Relaxed point defects in BiSb7Te12 (C2/m)

Each is one defect in a periodic cell, named by the atoms that it adds and removes. Nearby atoms may have rearranged, and its site needn't be the most stable one. Unless it was free, the lattice is the bulk crystal's, which may come from another functional.

Mn in place of one Sb atom (Bi4MnSb27Te48, charge -1, atomic moments summing to 4.5 μB), relaxed in r2SCAN+rVV10:
80
Lattice="-2.4927 8.5958 -10.3445 -2.4927 -8.5958 -10.3445 -14.898 0 0.0072" pbc="T T T"
Sb -14.933 -0.002 -18.749
Bi -7.482 -0.015 -18.707
Te -6.197 -2.217 -16.985
Te -13.69 -2.145 -17.024
Te -17.411 0.002 -17.03
Te -10.032 0.009 -16.965
Te -13.699 2.135 -17.02
Te -6.197 2.209 -16.996
Te -8.73 -2.191 -14.065
Te -4.892 0.02 -14.078
Te -12.407 -4.288 -14.026
Te -4.963 -4.309 -14.028
Te -16.126 -2.126 -14.021
Te -12.41 0.016 -14.007
Te -16.141 2.157 -14.013
Te -12.397 4.29 -14.02
Te -8.666 2.333 -13.915
Te -5.089 4.301 -13.896
Sb -14.928 -4.311 -12.372
Sb -7.483 -4.3 -12.358
Sb -3.728 -2.141 -12.351
Bi -7.457 0.038 -12.36
Sb -14.925 4.297 -12.352
Sb -11.164 -6.46 -12.341
Sb -3.754 -6.459 -12.34
Sb -11.19 -2.153 -12.329
Sb -14.892 0.017 -12.296
Sb -11.14 2.173 -12.328
Sb -3.763 2.178 -12.343
Sb -11.121 6.422 -12.333
Sb -3.787 6.402 -12.326
Mn -7.442 4.298 -12.209
Te -13.654 -6.44 -10.361
Te -17.393 -4.299 -10.361
Te -9.939 -4.305 -10.356
Te -13.675 -2.167 -10.363
Te -6.204 -2.164 -10.351
Te -2.495 -0.005 -10.352
Te -6.251 2.24 -10.39
Te -9.861 4.296 -10.361
Te -6.269 6.365 -10.38
Te -6.22 -6.437 -10.349
Te -9.94 -0.005 -10.34
Te -13.681 2.165 -10.331
Te -2.493 4.294 -10.344
Te -13.658 6.423 -10.325
Sb -16.158 -6.442 -8.386
Sb -8.709 -6.442 -8.358
Sb -4.966 -4.308 -8.389
Sb -8.684 -2.171 -8.37
Sb -16.184 -2.144 -8.378
Sb -4.983 -0.002 -8.41
Sb -8.684 2.148 -8.351
Sb -16.145 2.152 -8.363
Sb -12.361 4.289 -8.364
Sb -16.122 6.43 -8.371
Sb -12.428 -4.299 -8.338
Bi -12.441 -0.007 -8.346
Sb -4.95 4.294 -8.347
Sb -8.7 6.455 -8.345
Te -14.935 -4.311 -6.678
Te -7.452 -4.298 -6.67
Te -3.755 -2.151 -6.693
Te -7.448 -0.022 -6.681
Te -3.761 2.131 -6.69
Te -14.91 4.301 -6.677
Te -7.469 4.284 -6.664
Te -11.151 -2.223 -6.626
Te -15.012 -0.014 -6.629
Te -11.146 2.197 -6.624
Te -13.71 -2.229 -3.713
Te -9.816 -0.018 -3.72
Te -2.5 -0.025 -3.675
Te -6.186 2.123 -3.679
Te -13.684 2.194 -3.734
Te -6.129 -2.259 -3.526
Sb -4.973 -0.051 -1.967
Bi -12.398 -0.028 -2.013
Te -14.898 -0.002 -0.001
Te -7.449 -0.001 0.004

Mn in place of one Sb atom (Bi4MnSb27Te48, charge +1, atomic moments summing to 3.2 μB), relaxed in r2SCAN+rVV10:
80
Lattice="-2.4927 8.5958 -10.3445 -2.4927 -8.5958 -10.3445 -14.898 0 0.0072" pbc="T T T"
Te -12.536 0.002 -20.65
Mn -14.945 0 -18.928
Bi -7.485 -0.002 -18.649
Te -13.79 -1.981 -17.181
Te -13.795 1.975 -17.178
Te -17.258 -0.005 -17.132
Te -10.077 -0.003 -16.953
Te -6.184 -2.21 -16.949
Te -6.185 2.2 -16.949
Te -8.733 -2.203 -14.056
Te -4.871 0.003 -14.056
Te -8.736 2.21 -14.059
Te -12.429 -4.27 -14.022
Te -4.974 -4.294 -13.996
Te -16.109 -2.146 -13.974
Te -12.44 0.001 -13.999
Te -16.11 2.148 -13.983
Te -12.434 4.278 -14.023
Te -4.973 4.303 -14
Sb -11.177 -6.448 -12.365
Sb -14.936 -4.305 -12.366
Sb -14.944 4.3 -12.373
Sb -11.187 6.445 -12.359
Sb -3.772 -6.427 -12.288
Sb -7.483 -4.291 -12.333
Sb -11.185 -2.152 -12.319
Sb -3.725 -2.143 -12.297
Bi -7.427 0.001 -12.345
Sb -11.192 2.149 -12.316
Sb -3.725 2.145 -12.304
Sb -7.485 4.288 -12.342
Sb -3.773 6.427 -12.288
Sb -14.859 -0.003 -12.213
Te -13.604 -6.551 -10.261
Te -6.241 -6.44 -10.342
Te -9.949 -4.306 -10.347
Te -2.495 -4.3 -10.34
Te -13.684 -2.17 -10.329
Te -6.213 -2.168 -10.327
Te -9.943 0 -10.332
Te -2.503 0.001 -10.315
Te -13.684 2.17 -10.331
Te -6.211 2.168 -10.331
Te -9.95 4.305 -10.348
Te -2.497 4.3 -10.342
Te -6.242 6.439 -10.342
Te -13.597 6.557 -10.258
Te -2.498 8.595 -10.343
Sb -8.764 -6.472 -8.354
Sb -4.99 0.003 -8.357
Sb -16.109 -6.48 -8.341
Sb -12.405 -4.347 -8.334
Sb -4.948 -4.317 -8.323
Sb -16.161 -2.155 -8.321
Sb -8.704 -2.176 -8.332
Bi -12.43 -0.001 -8.319
Sb -16.159 2.166 -8.321
Sb -8.705 2.177 -8.336
Sb -12.396 4.343 -8.333
Sb -4.952 4.321 -8.323
Sb -16.105 6.479 -8.339
Sb -8.765 6.473 -8.35
Te -14.904 -4.335 -6.656
Te -7.487 -4.319 -6.667
Te -7.483 -0.002 -6.654
Te -14.902 4.326 -6.652
Te -7.486 4.311 -6.666
Te -11.166 -2.254 -6.606
Te -3.758 -2.157 -6.647
Te -15.008 -0.001 -6.593
Te -11.159 2.241 -6.604
Te -3.76 2.151 -6.648
Te -9.86 0.005 -3.751
Te -13.715 -2.208 -3.71
Te -6.205 -2.139 -3.676
Te -2.506 0.005 -3.653
Te -6.201 2.148 -3.676
Te -13.709 2.218 -3.709
Bi -12.423 0.001 -2.015
Sb -4.972 -0.002 -1.962

Mn in place of one Sb atom (Bi4MnSb27Te48, charge +3, atomic moments summing to 3.2 μB), relaxed in r2SCAN+rVV10:
80
Lattice="-2.4927 8.5958 -10.3445 -2.4927 -8.5958 -10.3445 -14.898 0 0.0072" pbc="T T T"
Sb -14.947 0.028 -18.697
Bi -7.466 0.007 -18.65
Te -13.718 -2.138 -16.976
Te -17.401 0.024 -16.998
Te -13.713 2.161 -16.997
Te -6.173 -2.212 -16.941
Te -10.044 0.002 -16.949
Te -6.168 2.225 -16.943
Te -16.137 -2.144 -14.066
Te -4.891 -0.002 -14.071
Te -8.734 2.22 -14.067
Te -12.439 -4.294 -14.037
Te -4.979 -4.296 -14.021
Te -8.795 -2.206 -14.034
Te -12.441 0.006 -14.024
Te -16.125 2.141 -14.039
Te -12.401 4.296 -14.034
Te -4.922 4.286 -13.976
Sb -3.744 -6.449 -12.38
Sb -14.934 -4.303 -12.379
Sb -11.216 -2.165 -12.358
Sb -3.719 -2.149 -12.352
Sb -3.708 2.14 -12.367
Sb -14.912 4.306 -12.36
Sb -11.148 6.446 -12.357
Sb -11.154 -6.456 -12.331
Sb -7.497 -4.324 -12.311
Sb -14.891 0.001 -12.319
Bi -7.454 0.02 -12.317
Sb -11.181 2.163 -12.319
Sb -7.481 4.292 -12.329
Sb -3.697 6.431 -12.244
Te -13.679 2.16 -10.352
Te -9.934 -8.59 -10.341
Te -2.495 -8.59 -10.344
Te -13.653 -6.427 -10.342
Te -6.226 -6.428 -10.342
Te -9.941 -4.291 -10.34
Te -13.837 -2.164 -10.252
Te -6.198 -2.167 -10.332
Te -17.34 -0.114 -10.251
Te -9.952 -0.008 -10.333
Te -6.196 2.165 -10.335
Te -17.383 4.295 -10.343
Te -9.931 4.286 -10.345
Te -13.645 6.427 -10.335
Te -6.228 6.433 -10.322
Te -17.34 -4.183 -10.246
Mn -16.177 -2.153 -8.578
Sb -8.712 -6.434 -8.351
Sb -4.965 -0.023 -8.369
Sb -8.684 2.146 -8.359
Sb -16.118 6.44 -8.358
Sb -16.121 -6.385 -8.346
Sb -12.454 -4.276 -8.314
Sb -4.932 -4.276 -8.304
Sb -8.686 -2.155 -8.319
Bi -12.479 -0.013 -8.317
Sb -16.155 2.091 -8.342
Sb -12.414 4.282 -8.281
Sb -4.939 4.296 -8.305
Sb -8.704 6.451 -8.308
Te -15.002 -4.146 -6.829
Te -3.574 -2.137 -6.837
Te -15.111 -0.157 -6.783
Te -7.451 -0.007 -6.65
Te -7.456 4.281 -6.655
Te -7.46 -4.291 -6.638
Te -11.165 -2.216 -6.586
Te -3.741 2.124 -6.643
Te -11.152 2.188 -6.601
Te -14.918 4.269 -6.647
Te -13.697 -2.217 -3.726
Te -6.16 -2.137 -3.686
Te -9.821 0.002 -3.737
Te -6.179 2.135 -3.677
Te -13.697 2.207 -3.748
Te -2.452 0.004 -3.644
Bi -12.389 -0.017 -2.01
Sb -4.949 -0.004 -1.931

Fe in place of one Sb atom (Bi4FeSb27Te48, charge -1, atomic moments summing to 3.7 μB), loosely relaxed in r2SCAN+rVV10:
80
Lattice="-2.4927 8.5958 -10.3445 -2.4927 -8.5958 -10.3445 -14.898 0 0.0072" pbc="T T T"
Te -19.879 0.001 -20.675
Te -12.426 0.003 -20.674
Sb -14.932 0.014 -18.723
Bi -7.468 0.015 -18.669
Te -6.191 -2.217 -16.958
Te -13.697 -2.145 -17
Te -17.395 0.032 -17.009
Te -10.047 0.009 -16.958
Te -13.721 2.163 -17.002
Te -6.174 2.232 -16.966
Te -8.755 -2.208 -14.053
Te -8.73 2.229 -14.056
Te -12.421 -4.287 -14.001
Te -4.96 -4.302 -14
Te -16.128 -2.139 -14.019
Te -12.426 0.006 -13.997
Te -4.877 0.006 -14.047
Te -16.148 2.163 -14.012
Te -12.407 4.296 -14.005
Te -4.943 4.297 -13.98
Sb -14.943 -4.314 -12.361
Sb -11.166 -6.448 -12.319
Sb -3.749 -6.423 -12.31
Sb -7.506 -4.285 -12.346
Sb -11.26 -2.157 -12.27
Sb -3.724 -2.153 -12.315
Sb -14.902 0.009 -12.303
Bi -7.467 -0.007 -12.348
Sb -3.721 2.119 -12.299
Sb -11.194 2.164 -12.304
Sb -14.929 4.307 -12.345
Sb -7.451 4.286 -12.327
Sb -11.133 6.447 -12.33
Sb -3.718 6.428 -12.252
Te -9.938 -4.296 -10.354
Te -13.651 -6.435 -10.342
Te -6.225 -6.433 -10.339
Te -17.313 -4.175 -10.273
Te -13.764 -2.162 -10.326
Te -6.206 -2.163 -10.35
Te -17.322 -0.128 -10.265
Te -9.948 -0.004 -10.344
Te -13.674 2.163 -10.346
Te -6.209 2.158 -10.336
Te -9.937 4.295 -10.327
Te -2.492 4.299 -10.339
Te -13.647 6.43 -10.324
Te -6.22 6.433 -10.323
Fe -16.231 -2.16 -8.459
Sb -16.125 -6.388 -8.356
Sb -4.9 -4.277 -8.35
Sb -8.686 -2.158 -8.36
Sb -4.936 -0.038 -8.396
Sb -8.689 2.139 -8.352
Sb -16.129 6.436 -8.351
Sb -8.722 -6.423 -8.343
Sb -12.452 -4.26 -8.336
Bi -12.485 -0.023 -8.335
Sb -16.162 2.091 -8.346
Sb -12.402 4.28 -8.321
Sb -4.946 4.288 -8.323
Sb -8.716 6.45 -8.335
Te -15.025 -4.093 -6.894
Te -3.578 -2.152 -6.819
Te -15.121 -0.202 -6.824
Te -7.443 -4.273 -6.682
Te -7.436 -0.027 -6.681
Te -3.74 2.112 -6.667
Te -14.912 4.267 -6.663
Te -7.469 4.271 -6.661
Te -11.158 -2.213 -6.615
Te -11.163 2.184 -6.611
Te -13.706 -2.218 -3.714
Te -6.147 -2.137 -3.672
Te -9.831 0.001 -3.708
Te -6.179 2.135 -3.668
Te -13.703 2.187 -3.722
Te -2.452 0.01 -3.641
Bi -12.403 -0.014 -1.998
Sb -4.923 0.007 -1.935

Fe in place of one Sb atom (Bi4FeSb27Te48, charge +1, atomic moments summing to 3.7 μB), loosely relaxed in r2SCAN+rVV10:
80
Lattice="-2.4927 8.5958 -10.3445 -2.4927 -8.5958 -10.3445 -14.898 0 0.0072" pbc="T T T"
Sb -14.941 0 -18.744
Bi -7.472 0 -18.673
Te -6.193 -2.231 -16.981
Te -13.678 -2.141 -17.003
Te -17.412 -0.004 -17.026
Te -13.709 2.132 -17.003
Te -6.199 2.219 -17
Te -10.026 0.011 -16.949
Te -8.729 -2.188 -14.081
Te -4.902 0.016 -14.101
Te -12.402 -4.293 -14.044
Te -4.974 -4.307 -14.045
Te -16.128 -2.129 -14.039
Te -12.404 0.023 -14.006
Te -16.14 2.145 -14.041
Te -12.396 4.286 -14.024
Te -8.631 2.414 -13.846
Te -5.169 4.309 -13.84
Sb -11.158 -6.467 -12.356
Sb -3.76 -6.456 -12.353
Sb -14.93 -4.31 -12.392
Sb -7.485 -4.301 -12.361
Sb -11.179 -2.151 -12.35
Sb -3.732 -2.144 -12.365
Bi -7.457 0.042 -12.371
Sb -3.76 2.169 -12.367
Sb -14.932 4.292 -12.375
Sb -14.898 0.009 -12.303
Sb -11.147 2.178 -12.311
Sb -11.128 6.414 -12.324
Sb -3.78 6.415 -12.338
Fe -7.436 4.317 -12.13
Te -6.271 2.308 -10.465
Te -13.654 -6.441 -10.355
Te -6.227 -6.445 -10.352
Te -17.396 -4.302 -10.374
Te -13.682 -2.166 -10.355
Te -6.209 -2.16 -10.356
Te -2.496 0.001 -10.361
Te -9.827 4.294 -10.374
Te -2.496 4.293 -10.355
Te -6.289 6.326 -10.429
Te -9.941 -4.308 -10.348
Te -9.935 -0.005 -10.33
Te -13.679 2.165 -10.335
Te -13.655 6.415 -10.334
Te -9.937 8.587 -10.332
Sb -16.144 -6.436 -8.389
Sb -4.992 -4.308 -8.417
Sb -8.697 -2.179 -8.357
Sb -16.171 -2.144 -8.398
Sb -4.984 -0.011 -8.363
Sb -16.148 2.145 -8.372
Sb -4.956 4.291 -8.362
Sb -16.128 6.431 -8.378
Sb -8.721 -6.441 -8.341
Sb -12.425 -4.299 -8.322
Bi -12.437 -0.009 -8.345
Sb -8.673 2.145 -8.327
Sb -12.354 4.294 -8.349
Sb -8.699 6.454 -8.315
Te -14.936 -4.303 -6.674
Te -7.448 -4.303 -6.661
Te -3.78 -2.136 -6.705
Te -7.448 -0.035 -6.656
Te -3.756 2.143 -6.679
Te -14.89 4.297 -6.682
Te -11.154 -2.226 -6.612
Te -15.006 -0.012 -6.637
Te -11.121 2.196 -6.62
Te -7.442 4.283 -6.634
Te -13.714 -2.224 -3.73
Te -9.82 -0.03 -3.726
Te -2.504 -0.024 -3.695
Te -6.184 2.111 -3.698
Te -13.692 2.195 -3.742
Te -6.086 -2.337 -3.478
Sb -4.971 -0.05 -1.979
Bi -12.401 -0.022 -2.018
Te -0.002 -0.001 -0.01

Fe in place of one Sb atom (Bi4FeSb27Te48, charge +3, atomic moments summing to 3.7 μB), relaxed in r2SCAN+rVV10:
80
Lattice="-2.4927 8.5958 -10.3445 -2.4927 -8.5958 -10.3445 -14.898 0 0.0072" pbc="T T T"
Te -4.991 -0.001 -20.684
Te -12.602 0 -20.584
Fe -14.941 -0.004 -18.974
Bi -7.485 0 -18.643
Te -13.811 -1.926 -17.217
Te -17.141 -0.006 -17.235
Te -13.814 1.929 -17.204
Te -6.162 -2.207 -16.953
Te -6.161 2.197 -16.952
Te -10.065 -0.003 -16.926
Te -8.721 -2.2 -14.07
Te -4.833 -0.001 -14.084
Te -8.726 2.212 -14.068
Te -12.418 -4.271 -14.029
Te -4.969 -4.301 -13.999
Te -16.092 -2.151 -13.995
Te -12.425 -0.001 -14.013
Te -16.102 2.149 -14.006
Te -12.425 4.283 -14.031
Te -4.969 4.306 -14.004
Sb -11.175 -6.446 -12.374
Sb -14.929 -4.302 -12.381
Bi -7.408 0.001 -12.36
Sb -14.939 4.295 -12.389
Sb -11.182 6.447 -12.366
Sb -3.766 -6.433 -12.279
Sb -7.472 -4.288 -12.341
Sb -11.165 -2.144 -12.316
Sb -3.708 -2.14 -12.305
Sb -11.176 2.142 -12.318
Sb -3.715 2.137 -12.317
Sb -7.473 4.287 -12.344
Sb -3.766 6.429 -12.277
Sb -14.846 -0.002 -12.228
Te -6.242 -6.443 -10.343
Te -9.942 -4.304 -10.342
Te -2.49 -4.309 -10.337
Te -13.677 -2.17 -10.327
Te -6.193 -2.175 -10.336
Te -9.934 0.002 -10.341
Te -2.489 0.001 -10.324
Te -13.678 2.171 -10.325
Te -6.197 2.174 -10.333
Te -9.946 4.304 -10.343
Te -2.492 4.304 -10.337
Te -6.238 6.445 -10.342
Te -13.58 -6.582 -10.238
Te -13.575 6.585 -10.241
Sb -16.099 -6.46 -8.354
Sb -4.987 0.001 -8.35
Sb -16.1 6.458 -8.357
Sb -8.762 -6.473 -8.33
Sb -12.394 -4.348 -8.339
Sb -4.944 -4.321 -8.323
Sb -8.698 -2.173 -8.328
Sb -16.16 -2.149 -8.329
Bi -12.425 0.002 -8.312
Sb -16.16 2.154 -8.319
Sb -8.701 2.175 -8.325
Sb -12.388 4.348 -8.346
Sb -4.952 4.321 -8.323
Sb -8.759 6.477 -8.332
Te -14.894 -4.318 -6.662
Te -7.479 -4.314 -6.662
Te -7.468 -0.003 -6.651
Te -14.896 4.313 -6.661
Te -7.482 4.31 -6.659
Te -11.155 -2.258 -6.608
Te -3.756 -2.157 -6.649
Te -15.003 -0.003 -6.587
Te -3.761 2.148 -6.647
Te -11.158 2.25 -6.606
Te -9.859 0.006 -3.766
Te -13.724 -2.203 -3.726
Te -6.208 -2.142 -3.689
Te -2.522 0.002 -3.659
Te -6.204 2.149 -3.691
Te -13.723 2.213 -3.726
Bi -12.423 0.005 -2.028
Sb -4.966 -0.003 -1.983

Fe in place of one Sb atom (Bi4FeSb27Te48, charge -3, atomic moments summing to 2.5 μB), loosely relaxed in r2SCAN+rVV10:
80
Lattice="-2.4927 8.5958 -10.3445 -2.4927 -8.5958 -10.3445 -14.898 0 0.0072" pbc="T T T"
Te -4.995 0 -20.678
Fe -14.977 0 -18.685
Bi -7.502 0.002 -18.691
Te -13.81 -1.958 -17.23
Te -17.258 -0.008 -17.156
Te -13.791 1.974 -17.2
Te -6.189 -2.206 -16.981
Te -10.065 -0.008 -16.973
Te -6.189 2.193 -16.976
Te -8.732 -2.2 -14.066
Te -4.853 -0.002 -14.058
Te -8.727 2.211 -14.073
Te -12.43 -4.286 -13.993
Te -4.957 -4.296 -14.013
Te -16.102 -2.198 -13.975
Te -12.434 0.003 -14.016
Te -16.095 2.189 -13.988
Te -12.434 4.298 -14.005
Te -4.954 4.307 -14.019
Sb -7.494 -4.303 -12.355
Bi -7.412 0.002 -12.359
Sb -7.493 4.299 -12.358
Sb -11.217 -6.455 -12.296
Sb -3.779 -6.461 -12.328
Sb -14.904 -4.363 -12.276
Sb -11.209 -2.158 -12.333
Sb -3.679 -2.174 -12.313
Sb -14.88 -0.002 -12.268
Sb -11.211 2.155 -12.337
Sb -3.68 2.162 -12.335
Sb -14.908 4.358 -12.289
Sb -11.225 6.446 -12.301
Sb -3.781 6.457 -12.321
Te -6.23 -6.434 -10.363
Te -13.668 -2.157 -10.355
Te -9.93 0.005 -10.351
Te -13.666 2.153 -10.365
Te -9.938 4.293 -10.355
Te -6.229 6.435 -10.365
Te -17.386 -4.304 -10.331
Te -9.941 -4.294 -10.349
Te -6.203 -2.169 -10.341
Te -17.375 -0.002 -10.338
Te -6.195 2.168 -10.348
Te -17.385 4.301 -10.337
Te -10.022 8.593 -10.338
Te -13.571 -6.594 -10.223
Te -13.569 6.582 -10.239
Sb -4.944 -4.315 -8.36
Sb -16.145 -2.16 -8.359
Sb -8.685 -2.159 -8.372
Sb -4.976 0.003 -8.407
Sb -16.139 2.169 -8.365
Sb -8.683 2.169 -8.377
Sb -4.942 4.32 -8.365
Sb -16.101 -6.472 -8.32
Sb -8.776 -6.45 -8.348
Sb -12.387 -4.33 -8.329
Bi -12.417 0.002 -8.344
Sb -12.383 4.329 -8.34
Sb -16.101 6.476 -8.331
Sb -8.769 6.455 -8.335
Te -14.891 -4.326 -6.663
Te -7.482 -4.314 -6.689
Te -3.746 -2.155 -6.688
Te -7.446 -0.003 -6.688
Te -3.742 2.149 -6.693
Te -14.891 4.314 -6.673
Te -7.48 4.308 -6.683
Te -11.139 -2.223 -6.625
Te -14.979 -0.003 -6.634
Te -11.131 2.222 -6.629
Te -13.67 -2.212 -3.689
Te -6.211 -2.135 -3.655
Te -9.862 0.008 -3.699
Te -2.492 0.007 -3.651
Te -6.213 2.142 -3.656
Te -13.667 2.22 -3.689
Bi -12.417 0.002 -1.961
Sb -5.083 -0.001 -1.876

Fe in place of one Sb atom (Bi4FeSb27Te48, charge -2, atomic moments summing to 3.2 μB), loosely relaxed in r2SCAN+rVV10:
80
Lattice="-2.4927 8.5958 -10.3445 -2.4927 -8.5958 -10.3445 -14.898 0 0.0072" pbc="T T T"
Te -12.438 0.001 -20.68
Sb -14.929 0 -18.753
Bi -7.473 -0.025 -18.71
Te -6.202 -2.226 -16.996
Te -13.678 -2.146 -17.035
Te -17.406 0.007 -17.03
Te -10.029 0.002 -16.982
Te -13.708 2.137 -17.026
Te -6.211 2.199 -17.008
Te -8.738 -2.183 -14.059
Te -4.9 0.019 -14.071
Te -12.421 -4.285 -14.017
Te -4.979 -4.306 -14.011
Te -16.133 -2.125 -14.014
Te -12.409 0.034 -13.99
Te -16.134 2.155 -14.008
Te -12.405 4.291 -14
Te -8.638 2.384 -13.887
Te -5.113 4.291 -13.85
Sb -14.933 -4.311 -12.36
Sb -7.499 -4.3 -12.351
Bi -7.455 0.045 -12.354
Sb -3.752 2.169 -12.35
Sb -11.171 -6.462 -12.334
Sb -3.767 -6.454 -12.329
Sb -11.201 -2.157 -12.322
Sb -3.735 -2.139 -12.339
Sb -14.904 0.006 -12.291
Sb -11.146 2.181 -12.304
Sb -14.936 4.297 -12.348
Sb -11.117 6.416 -12.325
Sb -3.79 6.403 -12.332
Fe -7.42 4.296 -12.238
Te -13.662 -6.437 -10.357
Te -2.502 -4.297 -10.359
Te -13.68 -2.164 -10.358
Te -6.216 -2.165 -10.351
Te -2.495 0.001 -10.351
Te -6.255 2.277 -10.424
Te -6.28 6.336 -10.406
Te -6.233 -6.442 -10.348
Te -9.949 -4.304 -10.345
Te -9.937 -0.008 -10.336
Te -13.673 2.163 -10.335
Te -9.857 4.294 -10.345
Te -2.493 4.294 -10.348
Te -13.656 6.423 -10.327
Sb -16.159 -6.438 -8.383
Sb -8.713 -6.443 -8.357
Sb -4.982 -4.313 -8.414
Sb -8.683 -2.167 -8.37
Sb -16.186 -2.143 -8.373
Sb -4.972 0.007 -8.418
Sb -8.651 2.146 -8.366
Sb -16.132 2.16 -8.367
Sb -12.312 4.287 -8.395
Sb -4.944 4.288 -8.366
Sb -16.1 6.426 -8.377
Sb -8.696 6.455 -8.352
Sb -12.422 -4.295 -8.344
Bi -12.432 -0.008 -8.342
Te -14.942 -4.312 -6.687
Te -7.458 -4.297 -6.688
Te -3.772 -2.138 -6.707
Te -7.439 -0.036 -6.695
Te -3.758 2.132 -6.698
Te -14.892 4.3 -6.7
Te -7.457 4.284 -6.681
Te -11.156 -2.227 -6.629
Te -15.001 -0.02 -6.637
Te -11.129 2.199 -6.641
Te -13.708 -2.215 -3.707
Te -9.815 -0.026 -3.714
Te -2.512 -0.012 -3.662
Te -6.196 2.122 -3.671
Te -13.691 2.197 -3.722
Te -6.095 -2.323 -3.472
Sb -4.987 -0.064 -1.967
Bi -12.398 -0.019 -2.014
Te -0.003 -0.005 -0.014

Fe in place of one Sb atom (Bi4FeSb27Te48, atomic moments summing to 4.4 μB), relaxed in r2SCAN+rVV10:
80
Lattice="-2.4927 8.5958 -10.3445 -2.4927 -8.5958 -10.3445 -14.898 0 0.0072" pbc="T T T"
Te -12.574 0 -20.624
Fe -14.957 -0.001 -18.879
Bi -7.478 0.001 -18.673
Te -13.796 -1.939 -17.233
Te -17.17 -0.007 -17.216
Te -13.799 1.938 -17.224
Te -6.157 -2.191 -16.967
Te -10.057 -0.004 -16.965
Te -6.158 2.187 -16.967
Te -8.728 -2.199 -14.058
Te -4.833 0.004 -14.066
Te -8.729 2.205 -14.064
Te -12.427 -4.271 -14.019
Te -4.958 -4.298 -14.009
Te -16.105 -2.147 -13.977
Te -12.436 -0.001 -14.007
Te -16.114 2.147 -13.987
Te -12.43 4.273 -14.025
Te -4.959 4.304 -14.014
Sb -11.175 -6.436 -12.356
Sb -11.185 6.43 -12.353
Sb -3.764 -6.439 -12.307
Sb -14.928 -4.318 -12.337
Sb -7.478 -4.288 -12.339
Sb -11.186 -2.151 -12.315
Sb -3.706 -2.153 -12.308
Bi -7.417 0.002 -12.343
Sb -11.19 2.147 -12.318
Sb -3.708 2.153 -12.311
Sb -14.936 4.311 -12.345
Sb -7.479 4.286 -12.347
Sb -3.764 6.438 -12.309
Sb -14.87 -0.003 -12.233
Te -6.233 -6.437 -10.352
Te -9.94 4.299 -10.35
Te -6.232 6.435 -10.353
Te -9.94 -4.3 -10.349
Te -2.492 -4.302 -10.331
Te -13.678 -2.168 -10.33
Te -6.201 -2.169 -10.32
Te -9.937 0.001 -10.336
Te -2.491 0.001 -10.323
Te -13.675 2.171 -10.334
Te -6.2 2.17 -10.322
Te -2.491 4.302 -10.333
Te -13.577 6.564 -10.255
Te -13.579 -6.564 -10.244
Sb -16.091 -6.453 -8.379
Sb -8.745 -6.469 -8.361
Sb -8.692 -2.174 -8.353
Sb -4.997 0.003 -8.368
Sb -8.693 2.175 -8.354
Sb -16.091 6.451 -8.379
Sb -8.744 6.473 -8.363
Sb -12.407 -4.327 -8.341
Sb -4.952 -4.322 -8.316
Sb -16.161 -2.156 -8.333
Bi -12.431 -0.001 -8.318
Sb -16.156 2.161 -8.333
Sb -12.4 4.325 -8.347
Sb -4.952 4.324 -8.315
Te -14.902 -4.33 -6.662
Te -7.489 -4.315 -6.663
Te -3.759 -2.159 -6.657
Te -7.472 -0.002 -6.664
Te -3.757 2.153 -6.658
Te -14.897 4.326 -6.663
Te -7.489 4.309 -6.664
Te -11.153 -2.253 -6.616
Te -15.005 -0.003 -6.604
Te -11.148 2.247 -6.617
Te -13.7 -2.2 -3.707
Te -6.201 -2.142 -3.668
Te -9.846 0.002 -3.737
Te -6.2 2.148 -3.667
Te -13.699 2.213 -3.71
Te -2.514 0.003 -3.648
Bi -12.416 0.004 -2.001
Sb -4.991 -0.001 -1.917
Te -0.005 0 -0.003

Fe in place of one Sb atom (Bi4FeSb27Te48, charge +2, atomic moments summing to 4.4 μB), loosely relaxed in r2SCAN+rVV10:
80
Lattice="-2.4927 8.5958 -10.3445 -2.4927 -8.5958 -10.3445 -14.898 0 0.0072" pbc="T T T"
Sb -14.945 0.003 -18.739
Bi -7.472 0.007 -18.668
Te -6.181 -2.225 -16.97
Te -13.678 -2.143 -17.003
Te -17.407 -0.004 -17.021
Te -13.713 2.128 -16.996
Te -6.197 2.216 -16.995
Te -10.032 0.012 -16.947
Te -12.404 -4.291 -14.051
Te -4.978 -4.309 -14.058
Te -8.731 -2.19 -14.093
Te -4.899 0.014 -14.093
Te -16.134 -2.132 -14.043
Te -12.401 0.02 -14.019
Te -16.138 2.142 -14.039
Te -12.394 4.288 -14.036
Te -8.629 2.41 -13.852
Te -5.19 4.299 -13.824
Sb -11.16 -6.467 -12.369
Sb -3.758 -6.454 -12.359
Sb -14.931 -4.305 -12.395
Sb -7.485 -4.307 -12.372
Sb -11.181 -2.154 -12.366
Sb -3.732 -2.146 -12.363
Bi -7.457 0.039 -12.365
Sb -3.752 2.165 -12.358
Sb -14.92 4.292 -12.381
Sb -14.892 0.006 -12.309
Sb -11.146 2.174 -12.328
Sb -11.13 6.422 -12.329
Sb -3.77 6.414 -12.342
Fe -7.431 4.301 -12.114
Te -6.267 2.302 -10.453
Te -13.651 -6.439 -10.353
Te -6.228 -6.44 -10.351
Te -17.394 -4.302 -10.37
Te -13.679 -2.167 -10.354
Te -6.21 -2.16 -10.353
Te -2.496 -0.006 -10.359
Te -9.814 4.294 -10.401
Te -6.292 6.319 -10.435
Te -9.939 -4.303 -10.349
Te -9.939 -0.003 -10.336
Te -13.686 2.165 -10.344
Te -17.388 4.295 -10.35
Te -13.662 6.412 -10.338
Te -9.939 8.588 -10.341
Sb -16.14 -6.431 -8.382
Sb -4.992 -4.306 -8.405
Sb -8.706 -2.177 -8.363
Sb -16.168 -2.147 -8.396
Sb -4.985 -0.023 -8.354
Sb -16.146 2.148 -8.368
Sb -16.126 6.435 -8.374
Sb -8.729 -6.439 -8.348
Sb -12.431 -4.298 -8.311
Bi -12.442 -0.01 -8.344
Sb -8.673 2.144 -8.333
Sb -12.358 4.297 -8.344
Sb -4.953 4.297 -8.342
Sb -8.697 6.459 -8.319
Te -14.936 -4.303 -6.666
Te -7.462 -4.302 -6.666
Te -3.771 -2.138 -6.696
Te -7.456 -0.025 -6.659
Te -3.753 2.145 -6.668
Te -14.892 4.298 -6.674
Te -11.155 -2.221 -6.604
Te -15.008 -0.006 -6.633
Te -11.118 2.198 -6.622
Te -7.439 4.284 -6.637
Te -13.713 -2.222 -3.735
Te -9.819 -0.025 -3.73
Te -2.504 -0.022 -3.695
Te -6.185 2.113 -3.707
Te -13.696 2.198 -3.744
Te -6.081 -2.34 -3.459
Sb -4.973 -0.052 -1.975
Bi -12.398 -0.018 -2.018
Te -0.003 0 -0.012
